Relaxed structures from a DFT study of the reaction O2* → 2 O* on Ir(111) precovered with 1.9 (EtCp) per nm²

They can include metastable forms and reference structures, such as a clean host or a free molecule. Learned potentials proposed many of the starting structures, and made any amorphous part.

A slab (C21H27Ir150), relaxed in rev-vdW-DF2 with the first 100 atoms held:
198
Lattice="13.643 0 0 -6.8215 11.8152 0 0 0 30" pbc="T T F"
Ir 1.364 0.788 6
Ir 4.093 0.788 6
Ir 6.821 0.788 6
Ir 9.55 0.788 6
Ir 12.279 0.788 6
Ir 0 3.151 6
Ir 2.729 3.151 6
Ir 5.457 3.151 6
Ir 8.186 3.151 6
Ir 10.914 3.151 6
Ir -1.364 5.514 6
Ir 1.364 5.514 6
Ir 4.093 5.514 6
Ir 6.822 5.514 6
Ir 9.55 5.514 6
Ir -2.729 7.877 6
Ir 0 7.877 6
Ir 2.729 7.877 6
Ir 5.457 7.877 6
Ir 8.186 7.877 6
Ir -4.093 10.24 6
Ir -1.364 10.24 6
Ir 1.364 10.24 6
Ir 4.093 10.24 6
Ir 6.822 10.24 6
Ir 0 0 8.228
Ir 2.729 0 8.228
Ir 5.457 0 8.228
Ir 8.186 0 8.228
Ir 10.914 0 8.228
Ir -1.364 2.363 8.228
Ir 1.364 2.363 8.228
Ir 4.093 2.363 8.228
Ir 6.822 2.363 8.228
Ir 9.55 2.363 8.228
Ir -2.729 4.726 8.228
Ir 0 4.726 8.228
Ir 2.729 4.726 8.228
Ir 5.457 4.726 8.228
Ir 8.186 4.726 8.228
Ir -4.093 7.089 8.228
Ir -1.364 7.089 8.228
Ir 1.364 7.089 8.228
Ir 4.093 7.089 8.228
Ir 6.821 7.089 8.228
Ir -5.457 9.452 8.228
Ir -2.729 9.452 8.228
Ir 0 9.452 8.228
Ir 2.729 9.452 8.228
Ir 5.457 9.452 8.228
Ir 0 1.575 10.456
Ir 2.729 1.575 10.456
Ir 5.457 1.575 10.456
Ir 8.186 1.575 10.456
Ir 10.914 1.575 10.456
Ir -1.364 3.938 10.456
Ir 1.364 3.938 10.456
Ir 4.093 3.938 10.456
Ir 6.822 3.938 10.456
Ir 9.55 3.938 10.456
Ir -2.729 6.301 10.456
Ir 0 6.301 10.456
Ir 2.729 6.301 10.456
Ir 5.457 6.301 10.456
Ir 8.186 6.301 10.456
Ir -4.093 8.665 10.456
Ir -1.364 8.665 10.456
Ir 1.364 8.665 10.456
Ir 4.093 8.665 10.456
Ir 6.821 8.665 10.456
Ir -5.457 11.027 10.456
Ir -2.729 11.027 10.456
Ir 0 11.027 10.456
Ir 2.729 11.027 10.456
Ir 5.457 11.027 10.456
Ir 1.364 0.788 12.684
Ir 4.093 0.788 12.684
Ir 6.821 0.788 12.684
Ir 9.55 0.788 12.684
Ir 12.279 0.788 12.684
Ir 0 3.151 12.684
Ir 2.729 3.151 12.684
Ir 5.457 3.151 12.684
Ir 8.186 3.151 12.684
Ir 10.914 3.151 12.684
Ir -1.364 5.514 12.684
Ir 1.364 5.514 12.684
Ir 4.093 5.514 12.684
Ir 6.822 5.514 12.684
Ir 9.55 5.514 12.684
Ir -2.729 7.877 12.684
Ir 0 7.877 12.684
Ir 2.729 7.877 12.684
Ir 5.457 7.877 12.684
Ir 8.186 7.877 12.684
Ir -4.093 10.24 12.684
Ir -1.364 10.24 12.684
Ir 1.364 10.24 12.684
Ir 4.093 10.24 12.684
Ir 6.822 10.24 12.684
Ir 2.723 0.003 14.913
Ir 8.185 0 14.892
Ir 10.918 -0.001 14.893
Ir -1.365 2.373 14.905
Ir 1.378 2.354 14.91
Ir 4.077 2.362 14.915
Ir 6.819 2.366 14.891
Ir 9.547 2.381 14.91
Ir -0.004 4.724 14.902
Ir 2.725 4.739 14.913
Ir 5.456 4.737 14.905
Ir 8.199 4.722 14.903
Ir 10.91 4.73 14.911
Ir -4.081 7.084 14.909
Ir -1.382 7.083 14.914
Ir 1.376 7.079 14.912
Ir 4.088 7.09 14.911
Ir 6.814 7.086 14.905
Ir -0.001 9.449 14.894
Ir 2.743 9.441 14.905
Ir 5.447 9.448 14.908
Ir -5.464 9.465 14.915
Ir -2.735 9.457 14.898
Ir -6.806 11.806 14.909
Ir -1.378 11.814 14.899
Ir -0.029 1.586 17.049
Ir 8.162 6.312 17.044
Ir 1.331 8.692 17.044
Ir 10.909 1.539 17.054
Ir 5.49 1.593 17.056
Ir 8.165 1.56 17.08
Ir -1.343 3.925 17.149
Ir 1.352 3.944 17.068
Ir 4.101 3.924 17.061
Ir 6.813 3.924 17.065
Ir 0.01 6.309 17.053
Ir -4.097 8.652 17.052
Ir -1.355 8.683 17.071
Ir 6.832 8.668 17.057
Ir -2.703 11.012 17.145
Ir 0.007 11.027 17.074
Ir 2.721 11.048 17.071
Ir 5.434 11.043 17.071
Ir 5.479 6.288 17.162
Ir 2.739 1.597 17.271
Ir 9.53 3.914 17.264
Ir -2.725 6.33 17.276
Ir 2.705 6.285 17.273
Ir 4.094 8.694 17.267
Ir -5.475 11.013 17.277
C -1.828 4.21 19.207
C 4.975 6.582 19.216
C -3.178 11.271 19.209
C 3.449 0.946 19.256
C 2.049 1.269 19.315
C 10.425 3.638 19.253
C 9.451 4.694 19.308
C -2.049 5.698 19.259
C -3.457 5.991 19.311
C 3.579 6.021 19.262
C 2.614 7.087 19.308
C 4.763 8.071 19.26
C 3.359 8.377 19.306
C -4.58 10.726 19.26
C -5.534 11.802 19.315
H 4.237 1.593 19.651
H 10.249 2.636 19.651
H 3.397 5.025 19.673
H -1.283 6.36 19.67
H 5.535 8.728 19.668
H 2.938 9.284 19.742
H -4.772 9.73 19.668
H 1.647 2.174 19.769
H 8.463 4.591 19.755
H -3.882 6.889 19.761
H 1.62 7.003 19.752
H -6.526 11.725 19.764
H -0.732 2.547 19.998
H 0.169 4.07 19.983
H 6.089 4.928 20.009
H 6.962 6.467 20.008
H -2.073 9.595 19.975
H -1.18 11.113 19.983
C -0.824 3.63 20.193
C 5.977 6.009 20.208
C -2.172 10.676 20.184
C -1.214 3.874 21.657
C 5.572 6.242 21.669
C -2.567 10.901 21.65
H 4.185 0.159 21.885
H 11.451 3.425 21.889
H -1.279 4.95 21.881
H 4.604 5.77 21.896
H 5.48 7.316 21.893
H -3.543 10.445 21.88
H -0.472 3.433 22.339
H -1.822 10.459 22.327
H 6.32 5.819 22.355
